Relaxed structures from a DFT study of an adlayer of NH3 on Si-terminated MnP-type RhSi(011) (axes b < a < c)

They can include metastable forms and reference structures, such as a clean host or a free molecule. Learned potentials proposed many of the starting structures, and made any amorphous part.

A slab (H3NRh48Si48), relaxed in rev-vdW-DF2 with the first 48 atoms held:
100
Lattice="13.2151 0 0 -5.5688 11.9845 0 0 0 22.5" pbc="T T F"
Si 12.645 1.027 6
Si 5.431 1.414 6
Si 7.949 4.023 6
Si 0.735 4.41 6
Si 3.253 7.019 6
Si 9.255 7.406 6
Si -1.443 10.016 6
Si 4.559 10.403 6
Rh 10.353 0.718 6.726
Rh 1.421 2.201 6.726
Rh 5.657 3.714 6.726
Rh 9.94 5.197 6.726
Rh 0.961 6.71 6.726
Rh 5.244 8.194 6.726
Rh -3.735 9.707 6.726
Rh 0.548 11.19 6.726
Rh 3.475 0.243 6.992
Rh 7.711 1.756 6.992
Rh -1.221 3.239 6.992
Rh 3.015 4.752 6.992
Rh 7.298 6.235 6.992
Rh -1.681 7.748 6.992
Rh 2.602 9.231 6.992
Rh 6.838 10.744 6.992
Si 3.701 2.543 7.718
Si 9.702 2.93 7.718
Si -0.995 5.539 7.718
Si 5.006 5.926 7.718
Si 7.524 8.535 7.718
Si 0.31 8.922 7.718
Si 2.828 11.531 7.718
Si -4.386 11.918 7.718
Si 0.161 2.173 8.795
Si 6.162 2.559 8.795
Si 8.68 5.169 8.795
Si 1.466 5.556 8.795
Si 3.984 8.165 8.795
Si -3.23 8.552 8.795
Si -0.712 11.161 8.795
Si 5.289 11.548 8.795
Rh 6.848 0.35 9.521
Rh 11.084 1.863 9.521
Rh 2.152 3.346 9.521
Rh 6.388 4.859 9.521
Rh -2.544 6.343 9.521
Rh 1.692 7.856 9.521
Rh 5.975 9.339 9.521
Rh -3.004 10.852 9.521
Rh 4.225 1.397 9.732
Rh 8.442 2.919 9.733
Rh -0.472 4.392 9.729
Rh 3.745 5.918 9.733
Rh 8.046 7.388 9.732
Rh -0.952 8.916 9.729
Rh 3.352 10.384 9.719
Rh 7.569 11.908 9.732
Si 9.124 0.707 10.483
Si 1.932 1.081 10.481
Si 4.426 3.708 10.484
Si 10.449 4.08 10.486
Si -0.271 6.711 10.467
Si 5.751 7.077 10.483
Si 8.251 9.697 10.483
Si 1.062 10.072 10.473
Si 5.623 0.463 11.671
Si 11.708 0.799 11.667
Si 0.923 3.451 11.659
Si 7.015 3.792 11.665
Si 9.445 6.459 11.668
Si 2.297 6.806 11.687
Si 4.748 9.459 11.659
Si -2.381 9.778 11.668
Rh 2.455 9.172 12.236
Rh 3.322 0.168 12.262
Rh 7.71 1.578 12.268
Rh -1.38 3.166 12.267
Rh 3.011 4.585 12.273
Rh 7.14 6.165 12.262
Rh -1.675 7.566 12.264
Rh 6.842 10.572 12.269
Rh 0.723 1.168 12.504
Rh 5.018 2.645 12.501
Rh 9.238 4.17 12.505
Rh 0.313 5.621 12.45
Rh 4.537 7.165 12.511
Rh 8.841 8.634 12.503
Rh -0.16 10.142 12.483
Rh 4.146 11.633 12.502
Si 9.938 1.953 13.042
Si 2.718 2.347 13.04
Si 5.242 4.953 13.037
Si 6.534 8.34 13.043
Si -4.145 10.94 13.043
Si -1.976 5.348 13.06
Si 0.552 7.941 13.117
Si 1.838 11.317 13.053
N 0.954 7.717 15.043
H 1.805 7.141 15.114
H 0.189 7.235 15.534
H 1.134 8.625 15.491

A slab (H3NRh48Si48), relaxed in rev-vdW-DF2 with the first 48 atoms held:
100
Lattice="13.2151 0 0 -5.5688 11.9845 0 0 0 22.5" pbc="T T F"
Si 12.645 1.027 6
Si 5.431 1.414 6
Si 7.949 4.023 6
Si 0.735 4.41 6
Si 3.253 7.019 6
Si 9.255 7.406 6
Si -1.443 10.016 6
Si 4.559 10.403 6
Rh 10.353 0.718 6.726
Rh 1.421 2.201 6.726
Rh 5.657 3.714 6.726
Rh 9.94 5.197 6.726
Rh 0.961 6.71 6.726
Rh 5.244 8.194 6.726
Rh -3.735 9.707 6.726
Rh 0.548 11.19 6.726
Rh 3.475 0.243 6.992
Rh 7.711 1.756 6.992
Rh -1.221 3.239 6.992
Rh 3.015 4.752 6.992
Rh 7.298 6.235 6.992
Rh -1.681 7.748 6.992
Rh 2.602 9.231 6.992
Rh 6.838 10.744 6.992
Si 3.701 2.543 7.718
Si 9.702 2.93 7.718
Si -0.995 5.539 7.718
Si 5.006 5.926 7.718
Si 7.524 8.535 7.718
Si 0.31 8.922 7.718
Si 2.828 11.531 7.718
Si -4.386 11.918 7.718
Si 0.161 2.173 8.795
Si 6.162 2.559 8.795
Si 8.68 5.169 8.795
Si 1.466 5.556 8.795
Si 3.984 8.165 8.795
Si -3.23 8.552 8.795
Si -0.712 11.161 8.795
Si 5.289 11.548 8.795
Rh 6.848 0.35 9.521
Rh 11.084 1.863 9.521
Rh 2.152 3.346 9.521
Rh 6.388 4.859 9.521
Rh -2.544 6.343 9.521
Rh 1.692 7.856 9.521
Rh 5.975 9.339 9.521
Rh -3.004 10.852 9.521
Rh 4.223 1.396 9.732
Rh 8.44 2.924 9.729
Rh -0.471 4.392 9.719
Rh 3.746 5.916 9.732
Rh 8.048 7.389 9.732
Rh -0.95 8.912 9.733
Rh 3.351 10.384 9.729
Rh 7.568 11.91 9.733
Si 9.12 0.719 10.467
Si 1.928 1.084 10.483
Si 4.427 3.705 10.483
Si 10.454 4.08 10.473
Si -0.268 6.699 10.483
Si 5.755 7.074 10.481
Si 8.249 9.7 10.484
Si 1.057 10.072 10.486
Si 5.622 0.466 11.668
Si 11.688 0.813 11.687
Si 0.925 3.467 11.659
Si 7.011 3.786 11.668
Si 9.446 6.455 11.671
Si 2.316 6.791 11.667
Si 4.746 9.443 11.659
Si -2.377 9.784 11.665
Rh -1.369 3.18 12.235
Rh 3.316 0.173 12.261
Rh 7.717 1.574 12.265
Rh 3.018 4.58 12.269
Rh 7.145 6.16 12.262
Rh -1.682 7.571 12.268
Rh 2.443 9.158 12.267
Rh 6.834 10.577 12.274
Rh 0.714 1.173 12.51
Rh 5.017 2.642 12.503
Rh 9.231 4.149 12.483
Rh 0.323 5.641 12.502
Rh 4.546 7.16 12.504
Rh 8.841 8.637 12.501
Rh -0.154 10.162 12.505
Rh 4.136 11.613 12.45
Si 2.711 2.348 13.043
Si 5.247 4.948 13.043
Si 0.546 7.945 13.043
Si 6.541 8.339 13.04
Si -4.15 10.945 13.037
Si 9.944 1.948 13.117
Si -1.985 5.324 13.053
Si 1.847 11.341 13.06
N 10.351 1.722 15.041
H 11.165 1.095 15.11
H 9.564 1.296 15.546
H 10.594 2.622 15.475

A slab (H12N4Rh48Si48), relaxed in rev-vdW-DF2 with the first 48 atoms held:
112
Lattice="13.2151 0 0 -5.5688 11.9845 0 0 0 22.5" pbc="T T F"
Si 12.645 1.027 6
Si 5.431 1.414 6
Si 7.949 4.023 6
Si 0.735 4.41 6
Si 3.253 7.019 6
Si 9.255 7.406 6
Si -1.443 10.016 6
Si 4.559 10.403 6
Rh 10.353 0.718 6.726
Rh 1.421 2.201 6.726
Rh 5.657 3.714 6.726
Rh 9.94 5.197 6.726
Rh 0.961 6.71 6.726
Rh 5.244 8.194 6.726
Rh -3.735 9.707 6.726
Rh 0.548 11.19 6.726
Rh 3.475 0.243 6.992
Rh 7.711 1.756 6.992
Rh -1.221 3.239 6.992
Rh 3.015 4.752 6.992
Rh 7.298 6.235 6.992
Rh -1.681 7.748 6.992
Rh 2.602 9.231 6.992
Rh 6.838 10.744 6.992
Si 3.701 2.543 7.718
Si 9.702 2.93 7.718
Si -0.995 5.539 7.718
Si 5.006 5.926 7.718
Si 7.524 8.535 7.718
Si 0.31 8.922 7.718
Si 2.828 11.531 7.718
Si -4.386 11.918 7.718
Si 0.161 2.173 8.795
Si 6.162 2.559 8.795
Si 8.68 5.169 8.795
Si 1.466 5.556 8.795
Si 3.984 8.165 8.795
Si -3.23 8.552 8.795
Si -0.712 11.161 8.795
Si 5.289 11.548 8.795
Rh 6.848 0.35 9.521
Rh 11.084 1.863 9.521
Rh 2.152 3.346 9.521
Rh 6.388 4.859 9.521
Rh -2.544 6.343 9.521
Rh 1.692 7.856 9.521
Rh 5.975 9.339 9.521
Rh -3.004 10.852 9.521
Rh 4.227 1.396 9.718
Rh 8.441 2.925 9.737
Rh -0.469 4.392 9.718
Rh 3.744 5.921 9.737
Rh 8.051 7.388 9.718
Rh -0.951 8.917 9.737
Rh 3.355 10.384 9.718
Rh 7.568 11.913 9.737
Si 9.11 0.718 10.471
Si 1.933 1.083 10.479
Si 4.414 3.714 10.471
Si 10.453 4.079 10.479
Si -0.282 6.711 10.471
Si 5.757 7.075 10.479
Si 8.238 9.707 10.471
Si 1.061 10.071 10.479
Si 5.63 0.433 11.667
Si 11.687 0.787 11.69
Si 0.934 3.429 11.667
Si 6.991 3.783 11.689
Si 9.454 6.425 11.667
Si 2.295 6.779 11.69
Si 4.757 9.421 11.667
Si -2.401 9.775 11.689
Rh 3.326 0.165 12.225
Rh -1.37 3.161 12.226
Rh 7.149 6.157 12.225
Rh 2.453 9.153 12.226
Rh 7.702 1.563 12.298
Rh 3.006 4.559 12.298
Rh -1.69 7.555 12.298
Rh 6.829 10.551 12.298
Rh 4.998 2.605 12.44
Rh 0.302 5.601 12.44
Rh 8.822 8.597 12.44
Rh 4.126 11.593 12.44
Rh 0.706 1.137 12.503
Rh 9.225 4.133 12.503
Rh 4.529 7.129 12.502
Rh -0.167 10.126 12.503
Si 9.941 1.928 13.092
Si 2.709 2.313 13.079
Si 5.246 4.925 13.092
Si -1.987 5.31 13.08
Si 0.549 7.921 13.092
Si 6.532 8.306 13.079
Si -4.146 10.917 13.092
Si 1.836 11.302 13.08
H 11.377 1.066 14.891
H 6.695 4.082 14.888
H 1.982 7.056 14.892
H -2.692 10.079 14.886
N 10.518 1.633 14.976
N 5.825 4.631 14.976
N 1.125 7.625 14.977
N -3.565 10.623 14.976
H 10.752 2.524 15.433
H 6.04 5.523 15.438
H 1.361 8.515 15.434
H -3.354 11.516 15.439
H 9.821 1.111 15.522
H 5.138 4.092 15.518
H 0.426 7.105 15.522
H -4.249 10.08 15.517

A slab (H12N4Rh48Si48), relaxed in rev-vdW-DF2 with the first 48 atoms held:
112
Lattice="13.2151 0 0 -5.5688 11.9845 0 0 0 22.5" pbc="T T F"
Si 12.645 1.027 6
Si 5.431 1.414 6
Si 7.949 4.023 6
Si 0.735 4.41 6
Si 3.253 7.019 6
Si 9.255 7.406 6
Si -1.443 10.016 6
Si 4.559 10.403 6
Rh 10.353 0.718 6.726
Rh 1.421 2.201 6.726
Rh 5.657 3.714 6.726
Rh 9.94 5.197 6.726
Rh 0.961 6.71 6.726
Rh 5.244 8.194 6.726
Rh -3.735 9.707 6.726
Rh 0.548 11.19 6.726
Rh 3.475 0.243 6.992
Rh 7.711 1.756 6.992
Rh -1.221 3.239 6.992
Rh 3.015 4.752 6.992
Rh 7.298 6.235 6.992
Rh -1.681 7.748 6.992
Rh 2.602 9.231 6.992
Rh 6.838 10.744 6.992
Si 3.701 2.543 7.718
Si 9.702 2.93 7.718
Si -0.995 5.539 7.718
Si 5.006 5.926 7.718
Si 7.524 8.535 7.718
Si 0.31 8.922 7.718
Si 2.828 11.531 7.718
Si -4.386 11.918 7.718
Si 0.161 2.173 8.795
Si 6.162 2.559 8.795
Si 8.68 5.169 8.795
Si 1.466 5.556 8.795
Si 3.984 8.165 8.795
Si -3.23 8.552 8.795
Si -0.712 11.161 8.795
Si 5.289 11.548 8.795
Rh 6.848 0.35 9.521
Rh 11.084 1.863 9.521
Rh 2.152 3.346 9.521
Rh 6.388 4.859 9.521
Rh -2.544 6.343 9.521
Rh 1.692 7.856 9.521
Rh 5.975 9.339 9.521
Rh -3.004 10.852 9.521
Rh 4.227 1.396 9.72
Rh 8.44 2.924 9.72
Rh -0.467 4.393 9.734
Rh 3.745 5.922 9.734
Rh 8.05 7.388 9.72
Rh -0.952 8.916 9.72
Rh 3.356 10.385 9.734
Rh 7.568 11.914 9.733
Si 9.116 0.717 10.478
Si 1.941 1.079 10.478
Si 4.421 3.709 10.467
Si 10.456 4.074 10.467
Si -0.276 6.71 10.478
Si 5.765 7.072 10.478
Si 8.244 9.701 10.467
Si 1.064 10.066 10.467
Si 5.635 0.435 11.679
Si 11.689 0.781 11.681
Si 0.915 3.439 11.681
Si 6.976 3.796 11.679
Si 9.458 6.427 11.679
Si 2.297 6.773 11.681
Si 4.738 9.431 11.681
Si -2.416 9.788 11.679
Rh 3.326 0.17 12.254
Rh 7.707 1.59 12.253
Rh -1.394 3.143 12.259
Rh 3.002 4.554 12.258
Rh 7.149 6.162 12.254
Rh -1.684 7.582 12.253
Rh 2.429 9.136 12.259
Rh 6.825 10.546 12.258
Rh 0.702 1.143 12.477
Rh 4.998 2.608 12.458
Rh 9.215 4.134 12.458
Rh 0.305 5.612 12.477
Rh 4.525 7.135 12.477
Rh 8.821 8.601 12.458
Rh -0.177 10.126 12.458
Rh 4.128 11.604 12.476
Si 9.92 1.935 13.078
Si 2.707 2.321 13.078
Si 5.23 4.931 13.082
Si -1.991 5.323 13.082
Si 0.528 7.928 13.078
Si 6.53 8.314 13.078
Si -4.162 10.924 13.082
Si 1.832 11.315 13.082
N 5.621 4.728 15.024
N -2.341 5.598 15.023
N -3.773 10.719 15.024
N 1.484 11.588 15.023
H 6.165 0.123 15.08
H 6.469 4.147 15.081
H 9.989 6.122 15.077
H -2.924 10.139 15.082
H 7.805 0.164 15.442
H 5.804 5.647 15.446
H -1.586 6.155 15.443
H -3.591 11.638 15.448
H 4.846 4.255 15.506
H 10.773 4.698 15.509
H -4.548 10.245 15.504
H 1.389 10.687 15.509

A slab (H12N4Rh48Si48), relaxed in rev-vdW-DF2 with the first 48 atoms held:
112
Lattice="13.2151 0 0 -5.5688 11.9845 0 0 0 22.5" pbc="T T F"
Si 12.645 1.027 6
Si 5.431 1.414 6
Si 7.949 4.023 6
Si 0.735 4.41 6
Si 3.253 7.019 6
Si 9.255 7.406 6
Si -1.443 10.016 6
Si 4.559 10.403 6
Rh 10.353 0.718 6.726
Rh 1.421 2.201 6.726
Rh 5.657 3.714 6.726
Rh 9.94 5.197 6.726
Rh 0.961 6.71 6.726
Rh 5.244 8.194 6.726
Rh -3.735 9.707 6.726
Rh 0.548 11.19 6.726
Rh 3.475 0.243 6.992
Rh 7.711 1.756 6.992
Rh -1.221 3.239 6.992
Rh 3.015 4.752 6.992
Rh 7.298 6.235 6.992
Rh -1.681 7.748 6.992
Rh 2.602 9.231 6.992
Rh 6.838 10.744 6.992
Si 3.701 2.543 7.718
Si 9.702 2.93 7.718
Si -0.995 5.539 7.718
Si 5.006 5.926 7.718
Si 7.524 8.535 7.718
Si 0.31 8.922 7.718
Si 2.828 11.531 7.718
Si -4.386 11.918 7.718
Si 0.161 2.173 8.795
Si 6.162 2.559 8.795
Si 8.68 5.169 8.795
Si 1.466 5.556 8.795
Si 3.984 8.165 8.795
Si -3.23 8.552 8.795
Si -0.712 11.161 8.795
Si 5.289 11.548 8.795
Rh 6.848 0.35 9.521
Rh 11.084 1.863 9.521
Rh 2.152 3.346 9.521
Rh 6.388 4.859 9.521
Rh -2.544 6.343 9.521
Rh 1.692 7.856 9.521
Rh 5.975 9.339 9.521
Rh -3.004 10.852 9.521
Rh 4.229 1.397 9.733
Rh 8.441 2.925 9.733
Rh -0.469 4.392 9.72
Rh 3.744 5.92 9.72
Rh 8.052 7.389 9.734
Rh -0.951 8.918 9.733
Rh 3.354 10.384 9.72
Rh 7.567 11.912 9.72
Si 9.117 0.713 10.466
Si 1.937 1.078 10.466
Si 4.42 3.713 10.478
Si 10.461 4.075 10.478
Si -0.275 6.705 10.466
Si 5.76 7.07 10.466
Si 8.243 9.706 10.478
Si 1.069 10.068 10.478
Si 5.611 0.442 11.681
Si 11.671 0.799 11.679
Si 0.939 3.431 11.679
Si 6.992 3.777 11.681
Si 9.434 6.435 11.681
Si 2.279 6.791 11.679
Si 4.762 9.423 11.679
Si -2.4 9.769 11.681
Rh 3.301 0.147 12.258
Rh 7.698 1.558 12.258
Rh -1.37 3.165 12.254
Rh 3.011 4.585 12.254
Rh 7.125 6.139 12.258
Rh -1.694 7.55 12.258
Rh 2.453 9.157 12.254
Rh 6.835 10.578 12.254
Rh 0.696 1.138 12.458
Rh 5.001 2.616 12.476
Rh 9.221 4.139 12.477
Rh 0.302 5.604 12.457
Rh 4.519 7.13 12.457
Rh 8.824 8.608 12.477
Rh -0.171 10.131 12.477
Rh 4.125 11.597 12.457
Si 9.926 1.935 13.082
Si 2.705 2.326 13.082
Si 5.224 4.931 13.078
Si -1.989 5.317 13.078
Si 0.533 7.927 13.082
Si 6.528 8.319 13.082
Si -4.168 10.923 13.078
Si 1.834 11.31 13.078
N 10.315 1.728 15.024
N 2.36 2.585 15.025
N 0.919 7.721 15.024
N 6.174 8.585 15.023
H 11.168 1.154 15.081
H 1.494 3.14 15.088
H 1.801 7.193 15.082
H 5.282 9.098 15.079
H 6.922 9.15 15.446
H 9.542 1.247 15.501
H 2.225 1.68 15.494
H 10.49 2.647 15.45
H 3.133 3.106 15.457
H 0.17 7.194 15.49
H 6.084 7.682 15.505
H 1.042 8.643 15.463

A slab (H12N4Rh48Si48), relaxed in rev-vdW-DF2 with the first 48 atoms held:
112
Lattice="13.2151 0 0 -5.5688 11.9845 0 0 0 22.5" pbc="T T F"
Si 12.645 1.027 6
Si 5.431 1.414 6
Si 7.949 4.023 6
Si 0.735 4.41 6
Si 3.253 7.019 6
Si 9.255 7.406 6
Si -1.443 10.016 6
Si 4.559 10.403 6
Rh 10.353 0.718 6.726
Rh 1.421 2.201 6.726
Rh 5.657 3.714 6.726
Rh 9.94 5.197 6.726
Rh 0.961 6.71 6.726
Rh 5.244 8.194 6.726
Rh -3.735 9.707 6.726
Rh 0.548 11.19 6.726
Rh 3.475 0.243 6.992
Rh 7.711 1.756 6.992
Rh -1.221 3.239 6.992
Rh 3.015 4.752 6.992
Rh 7.298 6.235 6.992
Rh -1.681 7.748 6.992
Rh 2.602 9.231 6.992
Rh 6.838 10.744 6.992
Si 3.701 2.543 7.718
Si 9.702 2.93 7.718
Si -0.995 5.539 7.718
Si 5.006 5.926 7.718
Si 7.524 8.535 7.718
Si 0.31 8.922 7.718
Si 2.828 11.531 7.718
Si -4.386 11.918 7.718
Si 0.161 2.173 8.795
Si 6.162 2.559 8.795
Si 8.68 5.169 8.795
Si 1.466 5.556 8.795
Si 3.984 8.165 8.795
Si -3.23 8.552 8.795
Si -0.712 11.161 8.795
Si 5.289 11.548 8.795
Rh 6.848 0.35 9.521
Rh 11.084 1.863 9.521
Rh 2.152 3.346 9.521
Rh 6.388 4.859 9.521
Rh -2.544 6.343 9.521
Rh 1.692 7.856 9.521
Rh 5.975 9.339 9.521
Rh -3.004 10.852 9.521
Rh 4.227 1.396 9.72
Rh 8.44 2.924 9.72
Rh -0.467 4.393 9.734
Rh 3.745 5.921 9.734
Rh 8.05 7.388 9.72
Rh -0.952 8.916 9.72
Rh 3.356 10.385 9.734
Rh 7.568 11.914 9.734
Si 9.116 0.717 10.478
Si 1.941 1.079 10.478
Si 4.421 3.708 10.467
Si 10.456 4.074 10.467
Si -0.276 6.71 10.478
Si 5.765 7.072 10.478
Si 8.244 9.701 10.467
Si 1.064 10.066 10.467
Si 5.635 0.435 11.679
Si 11.689 0.781 11.681
Si 0.915 3.438 11.681
Si 6.976 3.796 11.679
Si 9.458 6.427 11.679
Si 2.296 6.773 11.681
Si 4.739 9.431 11.681
Si -2.416 9.788 11.679
Rh 3.327 0.17 12.254
Rh 7.708 1.59 12.254
Rh -1.394 3.143 12.258
Rh 3.002 4.554 12.258
Rh 7.15 6.162 12.254
Rh -1.684 7.582 12.254
Rh 2.429 9.136 12.259
Rh 6.825 10.546 12.259
Rh 0.702 1.143 12.477
Rh 4.998 2.609 12.458
Rh 9.215 4.134 12.458
Rh 0.305 5.612 12.476
Rh 4.525 7.136 12.477
Rh 8.822 8.601 12.458
Rh -0.177 10.126 12.458
Rh 4.128 11.605 12.477
Si 9.92 1.935 13.078
Si 2.707 2.321 13.078
Si 5.23 4.931 13.082
Si -1.991 5.323 13.082
Si 0.528 7.927 13.078
Si 6.53 8.314 13.078
Si -4.162 10.923 13.083
Si 1.832 11.315 13.083
N 5.62 4.731 15.024
N -2.335 5.587 15.025
N -3.764 10.717 15.022
N 1.483 11.589 15.023
H 6.182 0.154 15.077
H 6.482 4.172 15.082
H 10.011 6.134 15.087
H -2.888 10.18 15.072
H 7.82 0.138 15.449
H 4.855 4.237 15.501
H 10.755 4.684 15.499
H 5.779 5.652 15.45
H -1.565 6.117 15.452
H -4.515 10.2 15.497
H 1.354 10.69 15.504
H -3.627 11.638 15.457

A slab (H18N6Rh48Si48), relaxed in rev-vdW-DF2 with the first 48 atoms held:
120
Lattice="13.2151 0 0 -5.5688 11.9845 0 0 0 22.5" pbc="T T F"
Si 12.645 1.027 6
Si 5.431 1.414 6
Si 7.949 4.023 6
Si 0.735 4.41 6
Si 3.253 7.019 6
Si 9.255 7.406 6
Si -1.443 10.016 6
Si 4.559 10.403 6
Rh 10.353 0.718 6.726
Rh 1.421 2.201 6.726
Rh 5.657 3.714 6.726
Rh 9.94 5.197 6.726
Rh 0.961 6.71 6.726
Rh 5.244 8.194 6.726
Rh -3.735 9.707 6.726
Rh 0.548 11.19 6.726
Rh 3.475 0.243 6.992
Rh 7.711 1.756 6.992
Rh -1.221 3.239 6.992
Rh 3.015 4.752 6.992
Rh 7.298 6.235 6.992
Rh -1.681 7.748 6.992
Rh 2.602 9.231 6.992
Rh 6.838 10.744 6.992
Si 3.701 2.543 7.718
Si 9.702 2.93 7.718
Si -0.995 5.539 7.718
Si 5.006 5.926 7.718
Si 7.524 8.535 7.718
Si 0.31 8.922 7.718
Si 2.828 11.531 7.718
Si -4.386 11.918 7.718
Si 0.161 2.173 8.795
Si 6.162 2.559 8.795
Si 8.68 5.169 8.795
Si 1.466 5.556 8.795
Si 3.984 8.165 8.795
Si -3.23 8.552 8.795
Si -0.712 11.161 8.795
Si 5.289 11.548 8.795
Rh 6.848 0.35 9.521
Rh 11.084 1.863 9.521
Rh 2.152 3.346 9.521
Rh 6.388 4.859 9.521
Rh -2.544 6.343 9.521
Rh 1.692 7.856 9.521
Rh 5.975 9.339 9.521
Rh -3.004 10.852 9.521
Rh 4.229 1.397 9.716
Rh 8.442 2.926 9.741
Rh -0.468 4.394 9.723
Rh 3.744 5.921 9.721
Rh 8.053 7.389 9.716
Rh -0.95 8.918 9.741
Rh 3.356 10.386 9.723
Rh 7.567 11.913 9.721
Si 9.11 0.716 10.474
Si 1.937 1.077 10.47
Si 4.412 3.715 10.475
Si 10.459 4.075 10.485
Si -0.282 6.708 10.474
Si 5.76 7.069 10.47
Si 8.236 9.707 10.475
Si 1.067 10.068 10.484
Si 5.619 0.431 11.672
Si 11.676 0.785 11.681
Si 0.949 3.419 11.678
Si 6.979 3.783 11.687
Si 9.442 6.423 11.672
Si 2.284 6.778 11.681
Si 4.772 9.411 11.678
Si -2.413 9.775 11.687
Rh 3.316 0.157 12.23
Rh -1.363 3.155 12.25
Rh 7.139 6.149 12.231
Rh 2.46 9.148 12.249
Rh 7.692 1.563 12.293
Rh 3.013 4.574 12.274
Rh -1.7 7.555 12.293
Rh 6.836 10.566 12.275
Rh 4.984 2.595 12.449
Rh 8.807 8.588 12.45
Rh 0.696 1.115 12.47
Rh 9.222 4.129 12.498
Rh 0.297 5.595 12.454
Rh 4.519 7.107 12.47
Rh -0.171 10.122 12.498
Rh 4.12 11.587 12.455
Si 9.933 1.925 13.084
Si 2.696 2.314 13.113
Si 5.243 4.914 13.122
Si -1.992 5.309 13.087
Si 0.541 7.917 13.083
Si 6.519 8.306 13.113
Si -4.15 10.907 13.122
Si 1.831 11.302 13.088
H 1.131 3.19 14.794
H 6.574 3.622 14.768
H 4.991 9.254 14.785
H -2.822 9.617 14.774
H 11.318 1.108 14.945
H 1.932 7.106 14.941
N 10.448 1.661 14.995
N 2.075 2.813 14.987
N 6.081 4.514 14.951
N 1.06 7.654 14.994
N 5.896 8.796 14.988
N -3.312 10.512 14.951
H 6.792 5.238 15.127
H -2.598 11.235 15.12
H 10.643 2.564 15.445
H 2.656 3.572 15.367
H 1.252 8.559 15.443
H 6.521 9.488 15.421
H 9.733 1.133 15.513
H 0.349 7.124 15.514
H 5.731 8.001 15.62
H 1.995 2.037 15.657
H 5.456 4.4 15.76
H -3.936 10.406 15.761

A slab (H18N6Rh48Si48), relaxed in rev-vdW-DF2 with the first 48 atoms held:
120
Lattice="13.2151 0 0 -5.5688 11.9845 0 0 0 22.5" pbc="T T F"
Si 12.645 1.027 6
Si 5.431 1.414 6
Si 7.949 4.023 6
Si 0.735 4.41 6
Si 3.253 7.019 6
Si 9.255 7.406 6
Si -1.443 10.016 6
Si 4.559 10.403 6
Rh 10.353 0.718 6.726
Rh 1.421 2.201 6.726
Rh 5.657 3.714 6.726
Rh 9.94 5.197 6.726
Rh 0.961 6.71 6.726
Rh 5.244 8.194 6.726
Rh -3.735 9.707 6.726
Rh 0.548 11.19 6.726
Rh 3.475 0.243 6.992
Rh 7.711 1.756 6.992
Rh -1.221 3.239 6.992
Rh 3.015 4.752 6.992
Rh 7.298 6.235 6.992
Rh -1.681 7.748 6.992
Rh 2.602 9.231 6.992
Rh 6.838 10.744 6.992
Si 3.701 2.543 7.718
Si 9.702 2.93 7.718
Si -0.995 5.539 7.718
Si 5.006 5.926 7.718
Si 7.524 8.535 7.718
Si 0.31 8.922 7.718
Si 2.828 11.531 7.718
Si -4.386 11.918 7.718
Si 0.161 2.173 8.795
Si 6.162 2.559 8.795
Si 8.68 5.169 8.795
Si 1.466 5.556 8.795
Si 3.984 8.165 8.795
Si -3.23 8.552 8.795
Si -0.712 11.161 8.795
Si 5.289 11.548 8.795
Rh 6.848 0.35 9.521
Rh 11.084 1.863 9.521
Rh 2.152 3.346 9.521
Rh 6.388 4.859 9.521
Rh -2.544 6.343 9.521
Rh 1.692 7.856 9.521
Rh 5.975 9.339 9.521
Rh -3.004 10.852 9.521
Rh 4.227 1.397 9.721
Rh 8.442 2.925 9.727
Rh -0.469 4.392 9.714
Rh 3.743 5.92 9.734
Rh 8.053 7.389 9.72
Rh -0.951 8.92 9.733
Rh 3.356 10.386 9.729
Rh 7.57 11.916 9.725
Si 9.113 0.714 10.481
Si 1.934 1.079 10.486
Si 4.413 3.714 10.475
Si 10.447 4.082 10.479
Si -0.285 6.714 10.464
Si 5.765 7.069 10.471
Si 8.237 9.706 10.47
Si 1.076 10.058 10.482
Si 5.646 0.42 11.672
Si 11.68 0.793 11.685
Si 0.934 3.418 11.667
Si 6.987 3.792 11.682
Si 9.437 6.425 11.678
Si 2.278 6.778 11.686
Si 4.757 9.419 11.68
Si -2.42 9.769 11.686
Rh 3.335 0.154 12.238
Rh -1.371 3.159 12.213
Rh 7.133 6.158 12.247
Rh 7.71 1.584 12.27
Rh 3.001 4.553 12.3
Rh -1.702 7.55 12.289
Rh 2.451 9.147 12.284
Rh 6.829 10.574 12.257
Rh 4.998 2.592 12.443
Rh 0.292 5.589 12.42
Rh 0.708 1.129 12.514
Rh 9.222 4.131 12.508
Rh 4.511 7.111 12.461
Rh 8.801 8.595 12.456
Rh -0.181 10.101 12.47
Rh 4.118 11.591 12.479
Si 9.934 1.921 13.108
Si 2.711 2.307 13.084
Si 5.243 4.921 13.097
Si -1.992 5.306 13.077
Si 0.542 7.913 13.104
Si 6.51 8.318 13.116
Si -4.16 10.905 13.105
Si 1.824 11.312 13.122
H 5.804 0.21 14.777
H 11.655 1.369 14.765
H 6.635 3.879 14.819
H 1.804 6.721 14.841
H 4.849 9.098 14.762
H -2.528 10.157 14.771
N 10.717 1.759 14.963
N 5.828 4.507 14.976
N 1.035 7.398 14.985
N 5.84 8.876 14.966
N -3.428 10.629 14.967
N 1.183 11.833 14.983
H 6.315 9.746 15.24
H 7.321 0.622 15.35
H 10.84 2.696 15.37
H 0.254 6.913 15.447
H -3.235 11.534 15.414
H 5.104 4.002 15.503
H 6.151 5.337 15.489
H 10.216 1.137 15.612
H 1.375 8.18 15.558
H -3.996 10.027 15.577
H 5.883 8.174 15.718
H 1.109 11.069 15.668
